Relaxed structures from a DFT study of an ordered monolayer of the silanetriol C18H40O3Si (O-H* + R-Si(OH)3 → O-Si(OH)2R* + H2O, R = octadecyl) on 4H-SiC(0001), with one OH on each top Si atom

They can include metastable forms, forms that only their symmetry keeps from distorting, and reference structures, such as a clean host or a free molecule. Many lattices were held, and may come from another functional. Learned potentials proposed many of the starting structures, and made any amorphous part.

A slab (56 C, 86 H, 9 O and 22 Si atoms), relaxed in rev-vdW-DF2 with the first 15 atoms held:
173
Lattice="-5.3259 -6.1498 0 2.663 -4.6124 0 0 0 54" pbc="T T F"
H -2.663 -7.687 1
H 0 -6.149 1
H -2.663 -4.612 1
H 0 -3.075 1
H 0 0 1
C -2.663 -7.687 2.098
C 0 -6.15 2.098
C -2.663 -4.612 2.098
C 0 -3.075 2.098
C 0 0 2.098
Si -1.775 -9.225 2.729
Si -1.775 -6.15 2.729
Si 0.888 -4.612 2.729
Si -1.775 -3.075 2.729
Si 0.888 -1.538 2.729
C -1.774 -9.226 4.623
C -1.775 -6.149 4.626
C 0.888 -4.613 4.624
C -1.776 -3.074 4.628
C 0.886 -1.537 4.625
Si -2.662 -7.69 5.251
Si 0 -6.148 5.263
Si -2.663 -4.612 5.263
Si 2.661 -4.61 5.26
Si 0.001 -3.076 5.258
C -2.662 -7.693 7.133
C 0.003 -3.076 7.147
C 0 -6.146 7.158
C -2.665 -4.613 7.159
C 2.66 -4.607 7.154
Si -3.553 -9.211 7.8
Si -0.9 -7.681 7.791
Si -3.548 -6.17 7.777
Si -0.887 -4.604 7.798
Si -0.88 -1.543 7.785
C -3.556 -9.2 9.709
C -0.898 -7.676 9.688
C -3.548 -6.187 9.665
C -0.893 -4.601 9.711
C -0.869 -1.542 9.678
Si -2.663 -10.75 10.24
Si -2.692 -4.629 10.229
Si 0.024 -6.146 10.29
Si -2.643 -7.684 10.411
Si -0.001 -3.071 10.362
O -2.566 -10.589 11.905
O 0.27 -6.144 11.896
O -2.864 -4.786 11.87
O 0.103 -3.129 12.029
O -2.57 -7.734 12.087
H -3.704 -5.267 12.137
H 2.094 -3.796 12.241
H -0.45 -6.11 12.658
H -2.433 -3.918 12.953
H 1.458 -5.574 13.167
Si -0.488 -2.944 13.587
Si -2.373 -7.293 13.73
O -1.232 -6.098 13.795
O -1.932 -3.669 13.798
H -1.586 -5.155 13.931
O -0.703 -1.35 13.924
H -4.654 -6.876 14.104
O -3.713 -6.559 14.245
H -3.757 -4.626 14.675
H 1.58 -3.815 14.663
C 0.527 -3.686 14.925
C -1.78 -8.48 15.042
H 0.157 -4.718 15.042
H -2.628 -9.039 15.44
H -0.349 -7.072 15.938
C -1.143 -7.767 16.259
C 0.406 -2.981 16.288
H 0.934 -2.01 16.272
H -0.65 -2.75 16.519
H -2.335 -4.665 16.737
H -1.905 -7.159 16.785
H 1.964 -4.288 17.006
C -3.221 -4.205 17.219
H -3.95 -5.03 17.339
C 0.992 -3.893 17.364
H 0.34 -4.784 17.467
H -2.114 -2.859 18.526
H -3.46 -8.522 18.634
C -2.838 -3.694 18.612
C 1.203 -3.256 18.733
H -1.322 -5.187 19.005
H -1.072 -7.883 19.108
H 0.244 -2.881 19.139
H -5.223 -6.185 19.245
H -2.948 -5.664 19.495
C -2.245 -4.807 19.485
C 1.824 -4.269 19.691
H 1.155 -5.15 19.758
C -1.93 -4.41 20.931
H -1.237 -3.546 20.938
H -2.536 -9.032 21.05
C 2.115 -3.76 21.098
H -0.391 -5.902 21.231
H -2.856 -4.061 21.43
H -4.301 -6.728 21.46
H 1.18 -3.405 21.574
H -2.006 -6.43 21.707
C -1.317 -5.562 21.735
H -0.578 -1.13 21.948
C 0.088 -0.244 21.949
C -0.998 -5.225 23.194
H -0.324 -4.345 23.23
H 0.585 -6.684 23.434
C -4.936 -6.003 23.391
H -4.274 -5.114 23.407
H -3.342 -7.436 23.651
H -1.925 -4.917 23.715
H -1.014 -7.274 23.896
H 2.117 -4.157 23.899
C -0.349 -6.389 23.951
H 0.389 -1.889 24.109
C -4.282 -7.146 24.161
C -0.04 -6.086 25.419
H 0.615 -5.193 25.481
C -3.986 -6.827 25.623
H -1.096 -2.91 25.63
H -3.335 -5.932 25.682
H -2.377 -8.257 25.834
H -0.976 -5.81 25.944
H -4.926 -6.553 26.141
H -2.685 -3.536 26.079
C -2.035 -2.641 26.151
H 1.361 -2.737 26.28
C -3.318 -7.99 26.354
C -1.733 -2.357 27.624
H -1.089 -1.457 27.7
C -3.02 -7.703 27.824
H -0.114 -3.783 27.816
H -2.378 -6.802 27.899
H -1.399 -9.122 28.011
H -0.01 -6.711 28.149
H -3.962 -7.446 28.347
H -1.698 -4.425 28.263
C -1.054 -3.525 28.342
H -2.98 -9.771 28.455
C -2.34 -8.87 28.537
C -0.752 -3.251 29.816
H -0.112 -2.35 29.898
C -2.042 -8.593 30.009
H 0.871 -4.673 29.99
H -1.402 -7.692 30.089
H -3.086 -5.403 30.19
H -1.693 -3.002 30.344
H -0.708 -5.324 30.436
H -2.985 -8.34 30.533
C -0.067 -4.423 30.522
H -4.668 -6.05 30.633
C -4.026 -5.151 30.718
C 0.243 -4.166 31.998
H 0.887 -3.268 32.087
H -0.806 -0.983 32.131
C -3.722 -4.882 32.191
H -3.07 -3.989 32.273
H -2.12 -6.321 32.354
H -0.693 -3.921 32.536
H 0.284 -6.244 32.594
H -1.996 -9.232 32.72
C 0.93 -5.35 32.681
H -3.702 -6.951 32.819
C -3.049 -6.06 32.894
C 1.256 -5.096 34.152
H 1.908 -4.214 34.266
C -2.73 -5.78 34.362
H -2.086 -4.889 34.461
H -0.888 -1.344 34.605
H 0.341 -4.91 34.736
H -2.206 -6.627 34.834
H -3.65 -5.588 34.938

A slab (56 C, 86 H, 9 O and 22 Si atoms), relaxed in rev-vdW-DF2 with the first 15 atoms held:
173
Lattice="-5.3259 -6.1498 0 2.663 -4.6124 0 0 0 54" pbc="T T F"
H -2.663 -7.687 1
H 0 -6.149 1
H -2.663 -4.612 1
H 0 -3.075 1
H 0 0 1
C -2.663 -7.687 2.098
C 0 -6.15 2.098
C -2.663 -4.612 2.098
C 0 -3.075 2.098
C 0 0 2.098
Si -1.775 -9.225 2.729
Si -1.775 -6.15 2.729
Si 0.888 -4.612 2.729
Si -1.775 -3.075 2.729
Si 0.888 -1.538 2.729
C -1.773 -9.227 4.624
C -1.774 -6.151 4.625
C 0.887 -4.612 4.624
C -1.776 -3.074 4.626
C 0.887 -1.537 4.624
Si -2.662 -7.691 5.253
Si 0 -6.148 5.263
Si -2.66 -4.614 5.262
Si 2.661 -4.612 5.261
Si 0 -3.075 5.256
C -2.662 -7.695 7.138
C -0.001 -3.073 7.143
C 0 -6.145 7.158
C -2.658 -4.616 7.155
C 2.658 -4.61 7.155
Si -0.889 -7.688 7.782
Si -3.549 -6.164 7.776
Si -0.88 -4.599 7.805
Si 1.763 -3.067 7.795
Si -0.884 -1.545 7.793
C -0.884 -7.691 9.674
C -3.554 -6.183 9.665
C -0.878 -4.59 9.716
C 1.755 -3.062 9.7
C -0.884 -1.545 9.695
Si 2.65 -4.61 10.246
Si -2.641 -7.701 10.316
Si 0.004 -6.149 10.284
Si -2.674 -4.644 10.269
Si -0.009 -3.051 10.418
O 0.146 -6.169 11.923
O -2.781 -4.925 11.871
O 2.547 -4.498 11.914
O -2.499 -7.891 11.972
O -0.013 -2.907 12.091
H -2.665 -9.691 12.153
H -0.637 -6.243 12.531
H -2.462 -4.267 12.562
H -4.592 -6.619 13.022
H 0.851 -5.054 13.178
Si -2.603 -7.512 13.591
Si -0.272 -3.217 13.728
O -4.097 -6.968 13.828
O -1.911 -3.658 13.801
O -1.423 -6.407 13.986
O 0.63 -4.557 14.005
H -1.656 -5.464 14.156
H -2.508 -2.965 14.171
H -3.926 -4.784 14.307
H -2.927 -9.701 14.679
C -2.162 -8.914 14.713
H -0.878 -1.387 15.251
C -0.275 -2.299 15.379
H 0.722 -1.955 15.664
H -1.509 -3.982 16.146
C -1.886 -8.558 16.188
H -1.116 -7.768 16.272
C -0.845 -3.184 16.519
H -3.126 -5.538 16.554
H -2.792 -8.142 16.665
H -4.812 -6.017 16.724
H 0.913 -4.428 16.736
C -4.104 -5.198 16.952
H -1.484 -2.556 17.171
C 0.244 -3.826 17.378
H 0.871 -3.032 17.826
H -0.889 -5.545 18.03
C -4.013 -5.046 18.469
C -0.336 -4.7 18.486
H -3.286 -4.253 18.732
H -4.32 -7.151 18.81
H -2.622 -6.674 18.799
H -2.328 -9.319 18.86
H 1.447 -5.853 18.93
C -3.623 -6.36 19.15
H -1.089 -4.115 19.052
C 0.697 -5.243 19.47
H 1.256 -4.4 19.92
H -0.52 -6.903 20.119
C 0.057 -6.076 20.576
C -3.638 -6.321 20.677
H -3.998 -8.437 20.915
H -2.291 -7.99 20.974
H -4.638 -5.998 21.024
H -2.926 -5.553 21.038
H -0.685 -5.451 21.112
H -0.907 -2.714 21.068
C -3.297 -7.673 21.307
C -1.62 -2.041 21.587
H -1.011 -1.224 22.018
H -2.949 -3.6 22.27
C -2.317 -2.805 22.71
C -3.353 -7.685 22.834
H 1.572 -3.651 23.03
H -2.041 -9.383 23.115
H -4.355 -7.356 23.166
H -2.639 -6.938 23.234
H -0.35 -6.733 23.234
H -0.675 -4.123 23.208
C -3.045 -9.055 23.44
C -1.363 -3.425 23.727
H -0.724 -2.634 24.163
H -2.734 -4.951 24.405
C -2.087 -4.169 24.846
C -3.114 -9.082 24.967
H -4.479 -6.178 25.248
H 1.793 -5.047 25.16
H -0.463 -5.509 25.34
H 1.21 -2.597 25.295
H -2.398 -8.343 25.378
H -2.769 -3.469 25.368
C -2.819 -10.456 25.571
C -1.145 -4.809 25.863
H -0.498 -4.026 26.304
H -2.515 -6.338 26.539
C -1.87 -5.555 26.98
C 2.436 -4.325 27.098
H -0.647 -1.826 27.32
H -4.255 -7.57 27.391
H 1.434 -3.988 27.423
H -2.175 -9.732 27.502
H -0.236 -6.884 27.468
H -2.554 -4.857 27.504
C 0.071 -1.08 27.715
C -0.922 -6.191 27.995
H -0.279 -5.404 28.434
H -2.276 -7.732 28.679
C -1.632 -6.946 29.116
C 0.01 -1.075 29.243
H -0.408 -3.182 29.505
H 1.31 -2.776 29.549
H -4.6 -6.473 29.629
H -2.315 -6.254 29.649
H 1.672 -5.345 29.569
H -2.66 -3.666 29.579
C 0.314 -2.43 29.88
C -0.666 -7.577 30.116
H -0.008 -6.79 30.531
H -2.021 -9.094 30.855
C -1.348 -8.318 31.266
C 0.274 -2.405 31.408
H -2.386 -5.068 31.668
H -0.12 -4.514 31.67
H 1.59 -4.087 31.729
H -0.721 -2.057 31.748
H -4.328 -7.802 31.777
H -1.996 -7.614 31.825
C 0.588 -3.755 32.053
C -3.016 -4.351 32.229
H -2.327 -3.572 32.603
H -4.35 -5.86 33.076
C -3.669 -5.062 33.413
C 0.531 -3.718 33.579
H -0.477 -3.445 33.934
H -1.598 -8.968 34.019
H 0.791 -4.693 34.021
H 1.235 -2.97 33.98
H -2.915 -5.521 34.073

A slab (56 C, 86 H, 9 O and 22 Si atoms), relaxed in rev-vdW-DF2 with the first 15 atoms held:
173
Lattice="-5.3259 -6.1498 0 2.663 -4.6124 0 0 0 54" pbc="T T F"
H -2.663 -7.687 1
H 0 -6.149 1
H -2.663 -4.612 1
H 0 -3.075 1
H 0 0 1
C -2.663 -7.687 2.098
C 0 -6.15 2.098
C -2.663 -4.612 2.098
C 0 -3.075 2.098
C 0 0 2.098
Si -1.775 -9.225 2.729
Si -1.775 -6.15 2.729
Si 0.888 -4.612 2.729
Si -1.775 -3.075 2.729
Si 0.888 -1.538 2.729
C -1.772 -9.228 4.624
C -1.774 -6.151 4.625
C 0.887 -4.61 4.623
C -1.776 -3.073 4.628
C 0.885 -1.537 4.625
Si -2.664 -7.692 5.251
Si 0.001 -6.145 5.262
Si -2.659 -4.614 5.261
Si 2.66 -4.611 5.261
Si -0.001 -3.075 5.261
C -2.664 -7.697 7.134
C 0.002 -6.142 7.156
C -2.657 -4.617 7.155
C 2.657 -4.61 7.154
C 0 -3.073 7.152
Si -0.891 -7.684 7.769
Si -3.551 -6.167 7.771
Si -0.879 -4.601 7.811
Si 1.767 -3.069 7.803
Si -0.883 -1.542 7.798
C -0.884 -7.686 9.648
C -3.551 -6.186 9.657
C -0.876 -4.594 9.741
C 1.761 -3.064 9.713
C -0.882 -1.539 9.698
Si -2.679 -4.631 10.216
Si -2.665 -10.755 10.257
Si -2.63 -7.702 10.336
Si 0.008 -6.164 10.297
Si 0.002 -3.042 10.427
O 0.174 -6.231 11.926
O -5.177 -6.036 11.917
O -2.812 -4.791 11.862
O -2.444 -7.785 11.967
H -3.712 -5.129 12.121
O 0.055 -2.916 12.086
H 2.036 -4.331 12.54
H -0.552 -6.411 12.619
H -2.143 -4.111 12.956
H -4.415 -6.763 13.12
H 0.753 -5.359 13.223
Si -2.425 -7.577 13.627
Si -0.131 -3.359 13.72
O 1.001 -4.589 13.804
O -1.667 -3.929 13.827
O -3.922 -7.04 13.933
O -1.275 -6.446 13.962
H -1.526 -5.472 14.07
H -3.69 -4.802 14.379
H -2.696 -9.784 14.713
C -1.962 -8.973 14.738
H -0.705 -1.549 15.233
C -0.107 -2.463 15.37
H 0.888 -2.127 15.67
H -1.399 -4.1 16.125
C -1.722 -8.587 16.215
H -0.941 -7.809 16.289
C -0.703 -3.336 16.503
H -2.991 -5.58 16.619
H -2.635 -8.156 16.666
H 1.003 -4.657 16.729
H -4.684 -6.042 16.751
C -3.973 -5.231 16.995
H -1.316 -2.683 17.155
C 0.368 -4.007 17.361
H 1.038 -3.23 17.779
H -0.825 -5.657 18.077
C -3.915 -5.084 18.515
C -0.235 -4.821 18.501
H -3.181 -4.304 18.798
H -2.232 -9.344 18.887
H -4.268 -7.186 18.85
H -2.561 -6.74 18.853
H -1.157 -1.413 18.969
H -0.959 -4.187 19.052
C -3.558 -6.408 19.197
C 0.784 -5.371 19.495
H 1.378 -4.535 19.913
H -0.485 -6.966 20.204
C 0.125 -6.147 20.631
C -3.58 -6.37 20.725
H -3.957 -8.483 20.974
H -2.247 -8.05 21.027
H -4.577 -6.037 21.069
H -2.862 -5.607 21.087
H -0.866 -2.813 21.135
H -0.589 -5.481 21.156
C -3.249 -7.722 21.36
C -1.559 -2.116 21.646
H -0.929 -1.304 22.058
H -2.907 -3.639 22.371
C -2.261 -2.844 22.79
C -3.3 -7.722 22.887
H 1.624 -3.686 23.109
H -1.987 -9.418 23.181
H -4.3 -7.388 23.221
H -2.584 -6.971 23.278
H -0.281 -6.751 23.305
H -0.627 -4.166 23.299
C -2.99 -9.085 23.507
C -1.307 -3.456 23.811
H -0.66 -2.662 24.231
H -2.678 -4.966 24.522
C -2.027 -4.178 24.947
C -3.053 -9.094 25.035
H -4.416 -6.187 25.331
H 1.856 -5.056 25.253
H -2.337 -8.349 25.433
H 1.272 -2.607 25.363
H -0.398 -5.505 25.454
H -2.706 -3.468 25.46
C -2.754 -10.46 25.653
C -1.081 -4.801 25.97
H -0.436 -4.011 26.399
H -2.447 -6.324 26.665
C -1.801 -5.536 27.097
C -2.821 -10.464 27.181
H -0.571 -1.813 27.418
H -4.181 -7.553 27.483
H 1.503 -3.977 27.505
H -2.107 -9.715 27.576
H -0.161 -6.856 27.589
H -2.484 -4.834 27.616
C 0.145 -1.063 27.808
C -0.849 -6.162 28.114
H -0.209 -5.37 28.548
H -2.195 -7.706 28.805
C -1.556 -6.914 29.239
C 0.086 -1.051 29.335
H -0.325 -3.159 29.599
H 1.392 -2.749 29.641
H -4.525 -6.446 29.719
H 1.748 -5.325 29.662
H -2.576 -3.621 29.712
H -2.244 -6.223 29.766
C 0.395 -2.405 29.974
C -0.589 -7.534 30.244
H 0.063 -6.741 30.658
H -1.939 -9.054 30.983
C -1.269 -8.275 31.394
C 0.357 -2.383 31.502
H -2.3 -5.015 31.797
H -0.036 -4.494 31.751
H 1.673 -4.066 31.814
H -0.638 -2.037 31.843
H -4.245 -7.781 31.872
H -1.92 -7.573 31.952
C 0.671 -3.737 32.139
C -2.935 -4.304 32.359
H -2.253 -3.521 32.736
H -4.264 -5.821 33.198
C -3.587 -5.021 33.539
C 0.613 -3.71 33.666
H -0.395 -3.444 34.023
H -1.52 -8.933 34.148
H 0.875 -4.689 34.1
H 1.316 -2.965 34.073
H -2.832 -5.48 34.198

A slab (30 C, 44 H, 5 O and 13 Si atoms), relaxed in rev-vdW-DF2 with the first 9 atoms held:
92
Lattice="-2.663 -4.6124 0 2.663 -4.6124 0 0 0 54" pbc="T T F"
H 0 -6.149 1
H 0 -3.075 1
H 0 0 1
C 0 -6.15 2.098
C 0 -3.075 2.098
C 0 0 2.098
Si 0.888 -4.612 2.729
Si -1.775 -3.075 2.729
Si 0.888 -1.538 2.729
C -1.775 -6.15 4.625
C 0.887 -4.613 4.625
C -1.774 -3.075 4.624
Si 0.001 -6.152 5.26
Si 0.001 -3.074 5.261
Si 0 0.001 5.256
C -2.662 -4.611 7.145
C 0.001 -6.153 7.151
C 0.001 -3.073 7.154
Si 1.777 -6.142 7.791
Si -0.889 -4.615 7.784
Si 1.777 -3.08 7.795
C 1.78 -6.137 9.691
C -0.886 -4.617 9.675
C 1.78 -3.083 9.704
Si 0.004 -6.149 10.291
Si -2.642 -4.61 10.344
Si -0.001 -3.076 10.281
O -0.03 -3.039 11.943
O 0.138 -6.195 11.954
O -2.514 -4.567 11.982
H -0.911 -2.712 12.249
H -0.663 -6.327 12.535
H 0.645 -5.016 13.261
Si -2.538 -4.728 13.638
H 0.573 -2.39 13.874
O -1.688 -6.118 13.994
O 1.194 -4.742 14.032
H 0.873 -7.054 14.219
C -1.731 -3.433 14.69
H -0.667 -3.695 14.819
H 1.833 -3.214 15.958
C 0.262 -7.926 16.08
H 0.753 -5.836 16.16
H -2.236 -4.238 16.666
C 0.775 -6.702 16.844
H -0.825 -2.237 17.124
H -1.121 -6.301 17.787
H 0.334 -4.244 17.938
C -0.054 -6.362 18.081
C 0.358 -5.033 18.715
H 0.009 -7.175 18.83
H 1.414 -5.092 19.048
H -1.578 -4.561 19.546
H -0.144 -2.491 19.692
C -0.525 -4.61 19.886
C -0.126 -3.262 20.485
H -0.499 -5.388 20.673
H 0.926 -3.311 20.831
H 0.593 -7.381 21.291
H 2.031 -5.314 21.454
C -1.021 -2.822 21.642
C -0.622 -1.476 22.245
H -1.009 -3.597 22.433
H 0.427 -1.53 22.599
H 0.092 -5.593 23.04
H 1.536 -3.529 23.224
C 1.139 -5.651 23.398
C 1.536 -4.308 24.01
H 1.144 -6.43 24.185
H -0.082 -8.979 24.374
H -0.417 -3.806 24.793
H -1.621 -6.367 25
C 0.627 -3.873 25.159
C 1.029 -2.537 25.782
H 0.621 -4.657 25.941
H -0.591 -7.22 26.153
H -0.922 -2.009 26.553
H -2.083 -4.603 26.79
C 0.117 -2.099 26.928
C -2.122 -5.39 27.567
H 0.09 -2.891 27.7
H -1.086 -5.488 27.949
H 1.26 -4.807 28.324
H 0.143 -7.45 28.577
C 2.293 -4.932 28.706
C 0.093 -8.238 29.351
H -0.426 -1.111 29.478
H -1.535 -3.755 29.719
H 0.818 -3.028 30.153
C -0.806 -7.778 30.497
H -0.465 -6.82 30.922
H 1.84 -3.91 31.311

A slab (12 C, 6 H, 3 O and 12 Si atoms), relaxed in rev-vdW-DF2 with the first 9 atoms held:
33
Lattice="-2.663 -4.6124 0 2.663 -4.6124 0 0 0 54" pbc="T T F"
H 0 -6.15 1
H 0 -3.075 1
H 0 0 1
C 0 -6.15 2.098
C 0 -3.075 2.098
C 0 0 2.098
Si 0.888 -4.612 2.729
Si -1.775 -3.075 2.729
Si 0.888 -1.538 2.729
C 0.888 -4.613 4.624
C -1.775 -3.076 4.624
C 0.888 -1.538 4.624
Si 0 -6.151 5.259
Si 0.001 -3.076 5.259
Si 0.001 -0.001 5.259
C 0.001 -6.151 7.15
C 0.001 -3.077 7.149
C 0.001 -0.002 7.15
Si -0.886 -4.614 7.79
Si 1.776 -3.077 7.79
Si -0.886 -1.539 7.79
C -0.879 -7.689 9.689
C -0.879 -4.614 9.689
C -0.878 -1.539 9.689
Si 0.017 -6.152 10.303
Si -2.646 -4.614 10.303
Si 0.017 -3.077 10.303
O 0.141 -6.152 11.967
O -2.524 -4.616 11.967
O 0.14 -3.078 11.967
H -0.729 -6.153 12.421
H 1.932 -4.621 12.421
H -0.73 -3.082 12.421

A slab (30 C, 44 H, 5 O and 13 Si atoms), relaxed in rev-vdW-DF2 with the first 9 atoms held:
92
Lattice="-2.663 -4.6124 0 2.663 -4.6124 0 0 0 54" pbc="T T F"
H 0 -6.149 1
H 0 -3.075 1
H 0 0 1
C 0 -6.15 2.098
C 0 -3.075 2.098
C 0 0 2.098
Si 0.888 -4.612 2.729
Si -1.775 -3.075 2.729
Si 0.888 -1.538 2.729
C 0.89 -4.612 4.625
C -1.775 -3.075 4.625
C 0.888 -1.539 4.626
Si 0.001 -6.148 5.257
Si -2.661 -4.614 5.261
Si -0.001 -3.077 5.261
C 0.002 -6.147 7.145
C -2.66 -4.614 7.154
C -0.001 -3.079 7.154
Si -0.884 -7.682 7.78
Si 1.773 -6.152 7.789
Si -0.886 -4.62 7.802
C -0.883 -7.676 9.664
C -0.887 -4.625 9.723
C -0.889 -1.541 9.687
Si 0.014 -6.166 10.348
Si 2.648 -4.605 10.28
Si 0.011 -3.073 10.291
O 2.561 -4.507 11.947
O 0.2 -3.053 11.932
O 0.098 -6.229 11.991
H 1.811 -3.918 12.236
H -0.353 -3.597 12.563
H -1.759 -4.575 13.164
Si -0.134 -6.049 13.624
O -0.939 -4.596 13.755
H 0.718 -2.718 14.138
O -0.976 -7.323 14.241
H -0.474 -0.87 14.176
C 1.37 -5.99 14.696
H -0.999 -2.429 14.874
H 0.605 -4.339 15.905
H -2.186 -4.502 16.024
C 1.141 -5.291 16.054
H 0.49 -5.914 16.696
C -0.194 -0.379 16.754
H 0.304 -1.328 17.039
H 1.808 -3.155 17.669
H -0.997 -3.269 17.793
C 2.335 -4.082 17.973
C -1.638 -3.714 18.581
H 1.694 -4.557 18.742
H -1.114 -4.636 18.904
H 0.414 -6.433 19.427
H 0.27 -1.952 19.569
C 0.928 -7.358 19.758
C -0.377 -2.384 20.357
H 0.281 -7.794 20.544
H 0.136 -3.309 20.689
H 1.688 -5.093 21.196
H -1.121 -5.238 21.344
C -0.468 -1.408 21.53
C -1.772 -5.666 22.131
H 1.544 -6.449 22.317
H -1.264 -6.593 22.465
H 0.296 -8.374 22.968
H 0.15 -3.912 23.121
C -1.863 -4.69 23.303
C -0.504 -4.337 23.907
H 0.147 -0.505 24.089
H -0.001 -5.265 24.245
H -1.095 -2.428 24.739
H 1.42 -2.587 24.902
C -0.596 -3.358 25.078
C 0.763 -3.01 25.685
H -1.253 -3.782 25.862
H 1.261 -3.941 26.023
H 0.184 -1.099 26.519
H 0.034 -5.899 26.686
C 0.674 -2.033 26.858
C -0.629 -6.314 27.47
H 0.01 -2.454 27.637
H -0.144 -7.251 27.808
H -1.175 -4.393 28.31
H 1.327 -4.605 28.457
C -0.698 -5.336 28.643
C 0.674 -5.027 29.243
H -1.358 -5.749 29.431
H 1.152 -5.975 29.555
H 0.136 -3.115 30.146
C 0.612 -4.069 30.431
H 1.617 -3.838 30.82
H 0.021 -4.499 31.257

A slab (30 C, 44 H, 5 O and 13 Si atoms), relaxed in rev-vdW-DF2 with the first 9 atoms held:
92
Lattice="-2.663 -4.6124 0 2.663 -4.6124 0 0 0 54" pbc="T T F"
H 0 -6.149 1
H 0 -3.075 1
H 0 0 1
C 0 -6.15 2.098
C 0 -3.075 2.098
C 0 0 2.098
Si 0.888 -4.612 2.729
Si -1.775 -3.075 2.729
Si 0.888 -1.538 2.729
C 0.888 -4.613 4.625
C -1.774 -3.074 4.625
C 0.886 -1.537 4.625
Si 0.001 -9.222 5.26
Si -0.003 -6.15 5.256
Si 0.001 -3.076 5.261
C -0.005 -6.15 7.145
C 0.001 -9.221 7.152
C 0.001 -3.076 7.154
Si -0.885 -7.684 7.799
Si 1.768 -6.147 7.777
Si -0.886 -4.616 7.794
C -0.89 -7.68 9.715
C 1.761 -6.143 9.656
C -0.888 -4.618 9.7
Si 2.655 -4.62 10.292
Si -0.022 -3.063 10.275
Si 0.008 -6.143 10.35
O -0.131 -2.947 11.94
O -0.015 -0.188 11.942
O 0.079 -6.113 11.992
H -0.276 -1.989 12.174
H 2.25 -4.119 12.577
H 0.875 -3.225 13.292
H -1.604 -4.691 13.516
Si -0.126 -6.323 13.635
O 1.757 -3.192 13.753
O -0.997 -5.054 14.191
H -0.566 -2.517 14.265
C 1.358 -6.462 14.722
H 1.833 -5.472 14.823
H 0.496 -7.996 16.009
C 1.058 -7.053 16.118
H 0.381 -3.264 16.157
H 0.42 -6.366 16.705
C -0.294 -2.732 16.855
H 0.216 -1.779 17.102
H -0.987 -4.519 17.843
H 1.541 -4.409 17.953
C -0.45 -3.587 18.11
C 0.901 -3.947 18.731
H -1.085 -3.072 18.856
H 1.426 -3.019 19.035
H 0.286 -5.821 19.614
H 0.145 -1.077 19.721
C 0.806 -4.893 19.926
C 2.171 -5.252 20.514
H 0.171 -4.442 20.712
H 0.024 -8.937 20.834
H -1.077 -2.539 21.367
H -1.223 -6.994 21.5
C -0.573 -1.608 21.693
C 0.791 -1.954 22.289
H 1.442 -5.79 22.481
H -1.369 -5.636 22.619
H 0.21 -3.861 23.129
H 0.064 -8.305 23.276
C 0.71 -2.929 23.463
C -0.592 -7.887 24.064
H 0.056 -2.506 24.25
H -0.094 -6.957 24.404
H 1.501 -5.192 24.888
H -1.311 -4.999 25.061
C 1.988 -4.258 25.231
C -1.978 -4.59 25.844
H 1.323 -3.844 26.014
H -1.495 -3.653 26.189
H 0.141 -1.905 26.661
H -0.014 -6.266 26.858
C -2.058 -5.574 27.01
C -0.699 -5.879 27.637
H -0.077 -0.56 27.784
H -0.243 -4.935 27.995
H 1.466 -3.216 28.439
H -1.37 -2.92 28.637
C -0.759 -6.875 28.795
C 0.611 -7.149 29.418
H -1.447 -6.497 29.575
H 1.049 -6.192 29.759
H -2.54 -4.484 30.27
C 0.559 -8.133 30.585
H -1.1 -3.725 30.99
H -0.064 -7.741 31.406
